Relaxed structures from a DFT study of an adlayer of RhCp on Rh(211)

They can include metastable forms and reference structures, such as a clean host or a free molecule. Learned potentials proposed many of the starting structures, and made any amorphous part.

A slab (C5H5Rh121), relaxed in rev-vdW-DF2 with the first 60 atoms held:
131
Lattice="13.4753 0 0 -2.6951 13.2031 0 0 0 27.5" pbc="T T F"
Rh 6.738 0 6
Rh -0.27 1.32 6
Rh 6.199 2.641 6
Rh -0.808 3.961 6
Rh 5.66 5.281 6
Rh -1.347 6.601 6
Rh 5.121 7.922 6
Rh -1.887 9.242 6
Rh 4.582 10.562 6
Rh -2.426 11.883 6
Rh 2.156 0.44 6.778
Rh 8.624 1.76 6.778
Rh 1.617 3.081 6.778
Rh 8.085 4.401 6.778
Rh 1.078 5.721 6.778
Rh 7.546 7.042 6.778
Rh 0.539 8.362 6.778
Rh 7.007 9.682 6.778
Rh 0 11.002 6.778
Rh 6.468 12.323 6.778
Rh 11.05 0.88 7.556
Rh 4.043 2.2 7.556
Rh 10.511 3.521 7.556
Rh 3.504 4.841 7.556
Rh 9.972 6.161 7.556
Rh 2.965 7.482 7.556
Rh 9.433 8.802 7.556
Rh 2.426 10.122 7.556
Rh 8.894 11.443 7.556
Rh 1.887 12.763 7.556
Rh 0 0 8.334
Rh 6.468 1.32 8.334
Rh -0.539 2.641 8.334
Rh 5.929 3.961 8.334
Rh -1.078 5.281 8.334
Rh 5.39 6.601 8.334
Rh -1.617 7.922 8.334
Rh 4.851 9.242 8.334
Rh -2.156 10.562 8.334
Rh 4.312 11.883 8.334
Rh 8.894 0.44 9.112
Rh 1.887 1.76 9.112
Rh 8.355 3.081 9.112
Rh 1.347 4.401 9.112
Rh 7.816 5.721 9.112
Rh 0.808 7.042 9.112
Rh 7.277 8.362 9.112
Rh 0.27 9.682 9.112
Rh 6.738 11.002 9.112
Rh -0.269 12.323 9.112
Rh 4.312 0.88 9.89
Rh 10.78 2.2 9.89
Rh 3.773 3.521 9.89
Rh 10.241 4.841 9.89
Rh 3.234 6.161 9.89
Rh 9.702 7.482 9.89
Rh 2.695 8.802 9.89
Rh 9.163 10.122 9.89
Rh 2.156 11.443 9.89
Rh 8.624 12.763 9.89
Rh 12.647 3.947 10.642
Rh 5.107 7.919 10.65
Rh 11.566 9.247 10.643
Rh 13.185 1.316 10.653
Rh 6.178 2.638 10.656
Rh 5.638 5.279 10.655
Rh 12.103 6.597 10.658
Rh 4.562 10.557 10.652
Rh 11.028 11.879 10.654
Rh 4.023 13.2 10.652
Rh 2.122 0.432 11.392
Rh 8.592 1.756 11.395
Rh 1.583 3.073 11.394
Rh 8.053 4.394 11.395
Rh 1.036 5.713 11.402
Rh 7.514 7.035 11.396
Rh 0.498 8.352 11.402
Rh 6.976 9.674 11.395
Rh -0.032 10.996 11.395
Rh 6.435 12.316 11.395
Rh 11.047 0.88 12.178
Rh 4.038 2.2 12.175
Rh 10.509 3.529 12.182
Rh 3.501 4.84 12.175
Rh 9.962 6.16 12.166
Rh 2.948 7.478 12.179
Rh 9.434 8.796 12.181
Rh 2.421 10.123 12.175
Rh 8.891 11.443 12.178
Rh 1.884 12.764 12.176
Rh -0.001 0.003 13.039
Rh 6.458 1.315 13.031
Rh -0.537 2.646 13.035
Rh 5.933 3.966 13.04
Rh 5.391 6.607 13.039
Rh -1.611 7.945 13.05
Rh 4.837 9.247 13.029
Rh -2.154 10.564 13.035
Rh 4.312 11.885 13.036
Rh -1.064 5.267 13.051
Rh 8.879 0.443 13.694
Rh 1.875 1.756 13.696
Rh 8.338 3.076 13.694
Rh 1.353 4.386 13.703
Rh 7.812 5.721 13.696
Rh 0.798 7.039 13.729
Rh 7.257 8.363 13.693
Rh 0.267 9.698 13.705
Rh 6.724 10.996 13.694
Rh -0.282 12.325 13.696
Rh 4.254 0.87 14.414
Rh 10.716 2.187 14.413
Rh 3.724 3.505 14.415
Rh 10.193 4.828 14.423
Rh 3.19 6.148 14.41
Rh 9.652 7.475 14.422
Rh 2.644 8.794 14.411
Rh 9.097 10.11 14.412
Rh 2.103 11.438 14.416
Rh 8.561 12.751 14.412
Rh 12.055 6.589 15.278
H 1.187 6.973 16.697
C 0.124 6.826 16.874
H -0.675 8.932 16.923
H -0.064 4.583 16.974
C -0.533 5.562 17.039
C -0.858 7.864 17.012
C 11.557 5.819 17.292
C 11.357 7.243 17.277
H 10.794 5.069 17.485
H 10.416 7.758 17.454

A slab (C5H5Rh121), relaxed in rev-vdW-DF2 with the first 60 atoms held:
131
Lattice="13.4753 0 0 -2.6951 13.2031 0 0 0 27.5" pbc="T T F"
Rh 6.738 0 6
Rh -0.27 1.32 6
Rh 6.199 2.641 6
Rh -0.808 3.961 6
Rh 5.66 5.281 6
Rh -1.347 6.601 6
Rh 5.121 7.922 6
Rh -1.887 9.242 6
Rh 4.582 10.562 6
Rh -2.426 11.883 6
Rh 2.156 0.44 6.778
Rh 8.624 1.76 6.778
Rh 1.617 3.081 6.778
Rh 8.085 4.401 6.778
Rh 1.078 5.721 6.778
Rh 7.546 7.042 6.778
Rh 0.539 8.362 6.778
Rh 7.007 9.682 6.778
Rh 0 11.002 6.778
Rh 6.468 12.323 6.778
Rh 11.05 0.88 7.556
Rh 4.043 2.2 7.556
Rh 10.511 3.521 7.556
Rh 3.504 4.841 7.556
Rh 9.972 6.161 7.556
Rh 2.965 7.482 7.556
Rh 9.433 8.802 7.556
Rh 2.426 10.122 7.556
Rh 8.894 11.443 7.556
Rh 1.887 12.763 7.556
Rh 0 0 8.334
Rh 6.468 1.32 8.334
Rh -0.539 2.641 8.334
Rh 5.929 3.961 8.334
Rh -1.078 5.281 8.334
Rh 5.39 6.601 8.334
Rh -1.617 7.922 8.334
Rh 4.851 9.242 8.334
Rh -2.156 10.562 8.334
Rh 4.312 11.883 8.334
Rh 8.894 0.44 9.112
Rh 1.887 1.76 9.112
Rh 8.355 3.081 9.112
Rh 1.347 4.401 9.112
Rh 7.816 5.721 9.112
Rh 0.808 7.042 9.112
Rh 7.277 8.362 9.112
Rh 0.27 9.682 9.112
Rh 6.738 11.002 9.112
Rh -0.269 12.323 9.112
Rh 4.312 0.88 9.89
Rh 10.78 2.2 9.89
Rh 3.773 3.521 9.89
Rh 10.241 4.841 9.89
Rh 3.234 6.161 9.89
Rh 9.702 7.482 9.89
Rh 2.695 8.802 9.89
Rh 9.163 10.122 9.89
Rh 2.156 11.443 9.89
Rh 8.624 12.763 9.89
Rh 12.647 3.947 10.642
Rh 5.107 7.919 10.65
Rh 11.566 9.247 10.643
Rh 13.185 1.316 10.653
Rh 6.178 2.638 10.656
Rh 5.638 5.279 10.655
Rh 12.103 6.597 10.658
Rh 4.562 10.557 10.652
Rh 11.028 11.879 10.654
Rh 4.023 13.2 10.652
Rh 2.122 0.432 11.392
Rh 8.592 1.756 11.395
Rh 1.583 3.073 11.394
Rh 8.053 4.394 11.395
Rh 1.036 5.713 11.401
Rh 7.514 7.035 11.396
Rh 0.498 8.352 11.402
Rh 6.976 9.674 11.395
Rh -0.032 10.996 11.395
Rh 6.435 12.316 11.395
Rh 11.047 0.88 12.178
Rh 4.038 2.2 12.175
Rh 10.509 3.529 12.182
Rh 3.501 4.84 12.175
Rh 9.962 6.16 12.166
Rh 2.948 7.478 12.179
Rh 9.434 8.796 12.181
Rh 2.421 10.123 12.175
Rh 8.891 11.443 12.178
Rh 1.884 12.764 12.176
Rh -0.001 0.003 13.039
Rh 6.458 1.315 13.031
Rh -0.537 2.645 13.035
Rh 5.933 3.966 13.04
Rh 5.391 6.607 13.039
Rh 4.837 9.247 13.029
Rh -2.154 10.564 13.035
Rh 4.312 11.885 13.036
Rh -1.065 5.267 13.051
Rh -1.611 7.945 13.05
Rh 8.879 0.443 13.694
Rh 1.875 1.756 13.696
Rh 8.338 3.076 13.694
Rh 1.353 4.386 13.703
Rh 7.812 5.721 13.696
Rh 0.798 7.038 13.729
Rh 7.257 8.364 13.693
Rh 0.267 9.698 13.705
Rh 6.724 10.996 13.694
Rh -0.282 12.325 13.696
Rh 4.254 0.87 14.414
Rh 10.716 2.187 14.413
Rh 3.724 3.505 14.415
Rh 10.193 4.829 14.423
Rh 3.189 6.148 14.41
Rh 9.652 7.476 14.422
Rh 2.644 8.794 14.412
Rh 9.097 10.11 14.412
Rh 2.103 11.438 14.416
Rh 8.561 12.751 14.412
Rh 12.055 6.589 15.278
H 1.195 6.9 16.701
C 0.128 6.785 16.876
H -0.607 8.915 16.92
H -0.128 4.549 16.983
C -0.567 5.542 17.044
C -0.822 7.852 17.011
C 11.531 5.841 17.294
C 11.374 7.271 17.276
H 10.449 7.816 17.45
H 10.744 5.116 17.487

A slab (C10H10Rh122), relaxed in rev-vdW-DF2 with the first 60 atoms held:
142
Lattice="13.4753 0 0 -2.6951 13.2031 0 0 0 27.5" pbc="T T F"
Rh 6.738 0 6
Rh -0.27 1.32 6
Rh 6.199 2.641 6
Rh -0.808 3.961 6
Rh 5.66 5.281 6
Rh -1.347 6.601 6
Rh 5.121 7.922 6
Rh -1.887 9.242 6
Rh 4.582 10.562 6
Rh -2.426 11.883 6
Rh 2.156 0.44 6.778
Rh 8.624 1.76 6.778
Rh 1.617 3.081 6.778
Rh 8.085 4.401 6.778
Rh 1.078 5.721 6.778
Rh 7.546 7.042 6.778
Rh 0.539 8.362 6.778
Rh 7.007 9.682 6.778
Rh 0 11.002 6.778
Rh 6.468 12.323 6.778
Rh 11.05 0.88 7.556
Rh 4.043 2.2 7.556
Rh 10.511 3.521 7.556
Rh 3.504 4.841 7.556
Rh 9.972 6.161 7.556
Rh 2.965 7.482 7.556
Rh 9.433 8.802 7.556
Rh 2.426 10.122 7.556
Rh 8.894 11.443 7.556
Rh 1.887 12.763 7.556
Rh 0 0 8.334
Rh 6.468 1.32 8.334
Rh -0.539 2.641 8.334
Rh 5.929 3.961 8.334
Rh -1.078 5.281 8.334
Rh 5.39 6.601 8.334
Rh -1.617 7.922 8.334
Rh 4.851 9.242 8.334
Rh -2.156 10.562 8.334
Rh 4.312 11.883 8.334
Rh 8.894 0.44 9.112
Rh 1.887 1.76 9.112
Rh 8.355 3.081 9.112
Rh 1.347 4.401 9.112
Rh 7.816 5.721 9.112
Rh 0.808 7.042 9.112
Rh 7.277 8.362 9.112
Rh 0.27 9.682 9.112
Rh 6.738 11.002 9.112
Rh -0.269 12.323 9.112
Rh 4.312 0.88 9.89
Rh 10.78 2.2 9.89
Rh 3.773 3.521 9.89
Rh 10.241 4.841 9.89
Rh 3.234 6.161 9.89
Rh 9.702 7.482 9.89
Rh 2.695 8.802 9.89
Rh 9.163 10.122 9.89
Rh 2.156 11.443 9.89
Rh 8.624 12.763 9.89
Rh 6.18 2.627 10.64
Rh 12.114 6.597 10.648
Rh 5.1 7.928 10.643
Rh 11.025 11.878 10.65
Rh 4.035 13.201 10.647
Rh 13.179 1.322 10.657
Rh 12.644 3.96 10.653
Rh 5.637 5.277 10.654
Rh 11.565 9.231 10.654
Rh 4.562 10.561 10.654
Rh 2.134 0.438 11.392
Rh 8.597 1.748 11.401
Rh 1.587 3.072 11.401
Rh 8.046 4.394 11.402
Rh 1.045 5.714 11.396
Rh 7.507 7.04 11.408
Rh 0.508 8.355 11.4
Rh 6.982 9.683 11.401
Rh -0.022 10.998 11.391
Rh 6.445 12.311 11.398
Rh 11.046 0.86 12.203
Rh 4.043 2.208 12.181
Rh 10.511 3.512 12.179
Rh 3.494 4.84 12.165
Rh 9.954 6.167 12.183
Rh 2.967 7.475 12.18
Rh 9.423 8.821 12.205
Rh 2.427 10.122 12.179
Rh 8.89 11.443 12.202
Rh 1.883 12.76 12.18
Rh -0.003 0.029 12.987
Rh 6.454 1.327 13.028
Rh -0.533 2.646 13.034
Rh 5.941 3.946 13.049
Rh -1.076 5.287 13.036
Rh 5.386 6.613 13.043
Rh 11.847 7.925 13.023
Rh 4.858 9.24 13.038
Rh -2.136 10.535 12.994
Rh 4.309 11.893 13.042
Rh 8.879 0.443 13.69
Rh 1.876 1.762 13.71
Rh 8.353 3.068 13.703
Rh 1.341 4.405 13.699
Rh 7.8 5.714 13.727
Rh 0.79 7.04 13.695
Rh 7.275 8.37 13.699
Rh 0.269 9.672 13.709
Rh 6.705 11.001 13.681
Rh -0.286 12.323 13.735
Rh 4.245 0.864 14.415
Rh 10.718 2.207 14.419
Rh 3.726 3.509 14.421
Rh 10.191 4.827 14.405
Rh 3.184 6.155 14.423
Rh 9.649 7.449 14.417
Rh 2.639 8.786 14.413
Rh 2.095 11.431 14.413
Rh 9.128 10.086 14.57
Rh 8.574 12.791 14.567
Rh 11.029 11.883 15.13
Rh 5.588 5.26 15.28
C 8.048 10.531 16.422
C 7.756 11.978 16.424
H 7.269 9.783 16.575
H 6.751 12.371 16.578
H 8.188 5.655 16.703
C 9.43 10.357 16.767
C 8.966 12.669 16.766
H 6.977 3.239 16.925
C 7.129 5.486 16.883
C 6.492 4.208 17.018
C 6.128 6.502 17.047
H 6.289 7.575 16.984
C 10.033 11.681 16.959
H 11.714 0.485 17.147
H 9.871 9.438 17.151
C 5.103 4.434 17.276
C 4.878 5.854 17.294
H 4.352 3.666 17.448
H 3.927 6.349 17.479
H 10.861 11.847 17.658

A slab (C10H10Rh122), relaxed in rev-vdW-DF2 with the first 60 atoms held:
142
Lattice="13.4753 0 0 -2.6951 13.2031 0 0 0 27.5" pbc="T T F"
Rh 6.738 0 6
Rh -0.27 1.32 6
Rh 6.199 2.641 6
Rh -0.808 3.961 6
Rh 5.66 5.281 6
Rh -1.347 6.601 6
Rh 5.121 7.922 6
Rh -1.887 9.242 6
Rh 4.582 10.562 6
Rh -2.426 11.883 6
Rh 2.156 0.44 6.778
Rh 8.624 1.76 6.778
Rh 1.617 3.081 6.778
Rh 8.085 4.401 6.778
Rh 1.078 5.721 6.778
Rh 7.546 7.042 6.778
Rh 0.539 8.362 6.778
Rh 7.007 9.682 6.778
Rh 0 11.002 6.778
Rh 6.468 12.323 6.778
Rh 11.05 0.88 7.556
Rh 4.043 2.2 7.556
Rh 10.511 3.521 7.556
Rh 3.504 4.841 7.556
Rh 9.972 6.161 7.556
Rh 2.965 7.482 7.556
Rh 9.433 8.802 7.556
Rh 2.426 10.122 7.556
Rh 8.894 11.443 7.556
Rh 1.887 12.763 7.556
Rh 0 0 8.334
Rh 6.468 1.32 8.334
Rh -0.539 2.641 8.334
Rh 5.929 3.961 8.334
Rh -1.078 5.281 8.334
Rh 5.39 6.601 8.334
Rh -1.617 7.922 8.334
Rh 4.851 9.242 8.334
Rh -2.156 10.562 8.334
Rh 4.312 11.883 8.334
Rh 8.894 0.44 9.112
Rh 1.887 1.76 9.112
Rh 8.355 3.081 9.112
Rh 1.347 4.401 9.112
Rh 7.816 5.721 9.112
Rh 0.808 7.042 9.112
Rh 7.277 8.362 9.112
Rh 0.27 9.682 9.112
Rh 6.738 11.002 9.112
Rh -0.269 12.323 9.112
Rh 4.312 0.88 9.89
Rh 10.78 2.2 9.89
Rh 3.773 3.521 9.89
Rh 10.241 4.841 9.89
Rh 3.234 6.161 9.89
Rh 9.702 7.482 9.89
Rh 2.695 8.802 9.89
Rh 9.163 10.122 9.89
Rh 2.156 11.443 9.89
Rh 8.624 12.763 9.89
Rh 6.18 2.627 10.64
Rh 12.114 6.597 10.648
Rh 5.1 7.928 10.643
Rh 11.025 11.878 10.65
Rh 4.035 13.201 10.646
Rh 13.179 1.321 10.657
Rh 12.644 3.96 10.653
Rh 5.637 5.277 10.654
Rh 11.565 9.232 10.654
Rh 4.562 10.561 10.654
Rh 2.134 0.438 11.392
Rh 8.597 1.748 11.401
Rh 1.587 3.072 11.401
Rh 8.046 4.394 11.402
Rh 1.045 5.714 11.396
Rh 7.507 7.04 11.408
Rh 0.508 8.355 11.4
Rh 6.982 9.683 11.401
Rh -0.021 10.998 11.39
Rh 6.445 12.311 11.398
Rh 11.046 0.86 12.203
Rh 4.043 2.208 12.181
Rh 10.511 3.512 12.18
Rh 3.494 4.84 12.165
Rh 9.954 6.167 12.183
Rh 2.967 7.475 12.18
Rh 9.423 8.821 12.205
Rh 2.426 10.122 12.178
Rh 8.89 11.443 12.202
Rh 1.883 12.76 12.18
Rh -0.003 0.03 12.986
Rh 6.454 1.327 13.028
Rh -0.533 2.646 13.035
Rh 5.942 3.946 13.049
Rh -1.076 5.287 13.036
Rh 5.386 6.612 13.043
Rh 11.846 7.925 13.023
Rh 4.858 9.24 13.038
Rh -2.135 10.535 12.995
Rh 4.309 11.893 13.042
Rh 8.879 0.443 13.69
Rh 1.876 1.762 13.71
Rh 8.353 3.068 13.703
Rh 1.341 4.405 13.699
Rh 7.8 5.714 13.728
Rh 0.79 7.04 13.695
Rh 7.275 8.37 13.699
Rh 0.269 9.672 13.709
Rh 6.705 11.001 13.681
Rh -0.286 12.324 13.735
Rh 4.245 0.865 14.415
Rh 10.718 2.207 14.419
Rh 3.726 3.51 14.421
Rh 10.191 4.827 14.405
Rh 3.183 6.155 14.424
Rh 9.649 7.449 14.417
Rh 2.639 8.786 14.413
Rh 2.095 11.431 14.413
Rh 9.131 10.086 14.569
Rh 8.573 12.79 14.568
Rh 11.029 11.886 15.13
Rh 5.587 5.262 15.279
C 8.055 10.524 16.423
C 7.754 11.97 16.423
H 7.283 9.771 16.576
H 6.746 12.357 16.576
H 8.174 5.729 16.706
C 9.438 10.36 16.768
C 8.96 12.669 16.766
H 7.039 3.276 16.917
C 7.12 5.527 16.884
C 6.524 4.229 17.014
H 6.216 7.589 16.993
C 10.033 11.688 16.959
H 11.701 0.485 17.147
C 6.089 6.511 17.051
H 9.885 9.444 17.151
C 5.128 4.411 17.273
C 4.859 5.824 17.295
H 4.402 3.62 17.441
H 3.893 6.288 17.481
H 10.861 11.859 17.659

A slab (C10H10Rh122), relaxed in rev-vdW-DF2 with the first 60 atoms held:
142
Lattice="13.4753 0 0 -2.6951 13.2031 0 0 0 27.5" pbc="T T F"
Rh 6.738 0 6
Rh -0.27 1.32 6
Rh 6.199 2.641 6
Rh -0.808 3.961 6
Rh 5.66 5.281 6
Rh -1.347 6.601 6
Rh 5.121 7.922 6
Rh -1.887 9.242 6
Rh 4.582 10.562 6
Rh -2.426 11.883 6
Rh 2.156 0.44 6.778
Rh 8.624 1.76 6.778
Rh 1.617 3.081 6.778
Rh 8.085 4.401 6.778
Rh 1.078 5.721 6.778
Rh 7.546 7.042 6.778
Rh 0.539 8.362 6.778
Rh 7.007 9.682 6.778
Rh 0 11.002 6.778
Rh 6.468 12.323 6.778
Rh 11.05 0.88 7.556
Rh 4.043 2.2 7.556
Rh 10.511 3.521 7.556
Rh 3.504 4.841 7.556
Rh 9.972 6.161 7.556
Rh 2.965 7.482 7.556
Rh 9.433 8.802 7.556
Rh 2.426 10.122 7.556
Rh 8.894 11.443 7.556
Rh 1.887 12.763 7.556
Rh 0 0 8.334
Rh 6.468 1.32 8.334
Rh -0.539 2.641 8.334
Rh 5.929 3.961 8.334
Rh -1.078 5.281 8.334
Rh 5.39 6.601 8.334
Rh -1.617 7.922 8.334
Rh 4.851 9.242 8.334
Rh -2.156 10.562 8.334
Rh 4.312 11.883 8.334
Rh 8.894 0.44 9.112
Rh 1.887 1.76 9.112
Rh 8.355 3.081 9.112
Rh 1.347 4.401 9.112
Rh 7.816 5.721 9.112
Rh 0.808 7.042 9.112
Rh 7.277 8.362 9.112
Rh 0.27 9.682 9.112
Rh 6.738 11.002 9.112
Rh -0.269 12.323 9.112
Rh 4.312 0.88 9.89
Rh 10.78 2.2 9.89
Rh 3.773 3.521 9.89
Rh 10.241 4.841 9.89
Rh 3.234 6.161 9.89
Rh 9.702 7.482 9.89
Rh 2.695 8.802 9.89
Rh 9.163 10.122 9.89
Rh 2.156 11.443 9.89
Rh 8.624 12.763 9.89
Rh 13.178 1.321 10.643
Rh 6.188 2.637 10.648
Rh 11.024 11.876 10.638
Rh 12.642 3.96 10.651
Rh 5.642 5.276 10.65
Rh 12.106 6.596 10.651
Rh 5.103 7.918 10.653
Rh 11.565 9.239 10.654
Rh 4.561 10.561 10.656
Rh 4.033 13.2 10.651
Rh 2.117 0.429 11.412
Rh 8.595 1.75 11.401
Rh 1.579 3.068 11.403
Rh 8.057 4.398 11.4
Rh 1.045 5.712 11.394
Rh 7.515 7.039 11.402
Rh 0.506 8.356 11.397
Rh 6.979 9.68 11.4
Rh -0.033 10.996 11.4
Rh 6.444 12.311 11.404
Rh 11.045 0.87 12.179
Rh 4.034 2.195 12.179
Rh 10.509 3.52 12.184
Rh 3.5 4.841 12.171
Rh 9.971 6.175 12.189
Rh 2.963 7.484 12.174
Rh 9.423 8.802 12.191
Rh 2.424 10.122 12.178
Rh 8.89 11.444 12.197
Rh 1.878 12.759 12.175
Rh 0.024 -0.001 13.022
Rh 6.454 1.323 13.032
Rh -0.53 2.65 13.045
Rh 5.919 3.962 13.027
Rh -1.073 5.279 13.038
Rh 5.38 6.588 13.034
Rh -1.612 7.926 13.018
Rh 4.844 9.236 13.032
Rh -2.138 10.538 12.998
Rh 4.318 11.891 13.049
Rh 8.887 0.436 13.7
Rh 1.888 1.762 13.738
Rh 8.336 3.075 13.694
Rh 1.347 4.416 13.7
Rh 7.801 5.718 13.698
Rh 0.8 7.037 13.696
Rh 7.246 8.36 13.69
Rh 0.276 9.672 13.712
Rh 6.715 10.997 13.702
Rh -0.273 12.305 13.766
Rh 4.263 0.866 14.415
Rh 10.707 2.202 14.426
Rh 3.732 3.518 14.409
Rh 10.172 4.821 14.409
Rh 3.182 6.154 14.417
Rh 2.647 8.783 14.418
Rh 2.111 11.426 14.416
Rh 8.611 12.784 14.448
Rh 9.67 7.477 14.46
Rh 9.065 10.091 14.501
Rh 10.983 11.775 15.205
Rh 13.15 1.336 15.351
H 0.401 4.048 16.32
C 10.18 8.48 16.348
H -1.072 8.2 16.353
C 11.55 8.867 16.477
H 9.834 7.464 16.641
C 9.361 9.679 16.59
C 0.191 3.045 16.69
H 2.23 2.098 16.753
C -1.845 10.233 16.833
C 1.157 2.011 16.91
H 11.443 3.092 17.041
H 8.359 9.611 17.021
C 10.285 10.76 16.959
C 12.377 2.533 17.05
H -0.926 10.709 17.177
C 0.469 0.854 17.401
C 12.548 1.173 17.477
H 9.985 11.543 17.658
H -1.754 13.132 17.72
H 11.753 0.518 17.824

A slab (C10H10Rh122), relaxed in rev-vdW-DF2 with the first 60 atoms held:
142
Lattice="13.4753 0 0 -2.6951 13.2031 0 0 0 27.5" pbc="T T F"
Rh 6.738 0 6
Rh -0.27 1.32 6
Rh 6.199 2.641 6
Rh -0.808 3.961 6
Rh 5.66 5.281 6
Rh -1.347 6.601 6
Rh 5.121 7.922 6
Rh -1.887 9.242 6
Rh 4.582 10.562 6
Rh -2.426 11.883 6
Rh 2.156 0.44 6.778
Rh 8.624 1.76 6.778
Rh 1.617 3.081 6.778
Rh 8.085 4.401 6.778
Rh 1.078 5.721 6.778
Rh 7.546 7.042 6.778
Rh 0.539 8.362 6.778
Rh 7.007 9.682 6.778
Rh 0 11.002 6.778
Rh 6.468 12.323 6.778
Rh 11.05 0.88 7.556
Rh 4.043 2.2 7.556
Rh 10.511 3.521 7.556
Rh 3.504 4.841 7.556
Rh 9.972 6.161 7.556
Rh 2.965 7.482 7.556
Rh 9.433 8.802 7.556
Rh 2.426 10.122 7.556
Rh 8.894 11.443 7.556
Rh 1.887 12.763 7.556
Rh 0 0 8.334
Rh 6.468 1.32 8.334
Rh -0.539 2.641 8.334
Rh 5.929 3.961 8.334
Rh -1.078 5.281 8.334
Rh 5.39 6.601 8.334
Rh -1.617 7.922 8.334
Rh 4.851 9.242 8.334
Rh -2.156 10.562 8.334
Rh 4.312 11.883 8.334
Rh 8.894 0.44 9.112
Rh 1.887 1.76 9.112
Rh 8.355 3.081 9.112
Rh 1.347 4.401 9.112
Rh 7.816 5.721 9.112
Rh 0.808 7.042 9.112
Rh 7.277 8.362 9.112
Rh 0.27 9.682 9.112
Rh 6.738 11.002 9.112
Rh -0.269 12.323 9.112
Rh 4.312 0.88 9.89
Rh 10.78 2.2 9.89
Rh 3.773 3.521 9.89
Rh 10.241 4.841 9.89
Rh 3.234 6.161 9.89
Rh 9.702 7.482 9.89
Rh 2.695 8.802 9.89
Rh 9.163 10.122 9.89
Rh 2.156 11.443 9.89
Rh 8.624 12.763 9.89
Rh 12.646 3.948 10.643
Rh 5.639 5.269 10.643
Rh 11.572 9.249 10.638
Rh 4.559 10.566 10.641
Rh 13.186 1.316 10.651
Rh 6.178 2.637 10.654
Rh 12.103 6.598 10.658
Rh 5.103 7.918 10.653
Rh 11.029 11.878 10.651
Rh 4.022 13.2 10.651
Rh 2.122 0.432 11.395
Rh 8.591 1.755 11.396
Rh 1.584 3.076 11.397
Rh 8.052 4.393 11.397
Rh 1.037 5.713 11.403
Rh 7.504 7.034 11.405
Rh 0.498 8.354 11.404
Rh 6.968 9.672 11.405
Rh -0.03 10.995 11.398
Rh 6.436 12.317 11.398
Rh 11.049 0.882 12.177
Rh 4.039 2.2 12.176
Rh 10.508 3.529 12.181
Rh 3.503 4.849 12.181
Rh 9.962 6.159 12.165
Rh 2.941 7.477 12.169
Rh 9.422 8.791 12.185
Rh 2.426 10.116 12.18
Rh 8.891 11.444 12.176
Rh 1.885 12.765 12.177
Rh -0.001 0.001 13.036
Rh 6.458 1.314 13.031
Rh 12.929 2.637 13.028
Rh 5.935 3.967 13.038
Rh 5.406 6.591 13.048
Rh 4.846 9.265 13.04
Rh 11.309 10.565 13.024
Rh 4.315 11.883 13.034
Rh -1.06 5.268 13.051
Rh -1.608 7.946 13.051
Rh 8.879 0.446 13.697
Rh 1.873 1.76 13.697
Rh 8.339 3.073 13.698
Rh 1.349 4.383 13.704
Rh 7.828 5.707 13.707
Rh 0.806 7.04 13.727
Rh 7.262 8.362 13.726
Rh 0.259 9.7 13.706
Rh 6.734 11.013 13.705
Rh -0.282 12.32 13.697
Rh 4.249 0.869 14.414
Rh 10.715 2.188 14.414
Rh 3.719 3.503 14.415
Rh 10.204 4.825 14.426
Rh 3.198 6.148 14.421
Rh 9.666 7.472 14.419
Rh 2.651 8.799 14.421
Rh 9.108 10.116 14.411
Rh 2.095 11.437 14.416
Rh 8.567 12.758 14.415
Rh 12.058 6.585 15.283
Rh 5.042 7.911 15.281
H 1.221 7.033 16.618
H 7.679 8.375 16.621
C 0.17 6.853 16.836
C 6.628 8.194 16.834
H 0.047 4.605 16.916
H 6.509 5.945 16.927
H -0.688 8.936 16.922
H 5.766 10.274 16.908
C -0.447 5.57 17.009
C 6.014 6.91 17.014
C -0.836 7.862 17.013
C 5.619 9.201 17.003
C 11.646 5.785 17.308
C 4.63 7.124 17.31
C 11.406 7.203 17.311
C 4.386 8.541 17.304
H 10.91 5.011 17.512
H 3.899 6.347 17.522
H 10.457 7.691 17.521
H 3.437 9.031 17.508
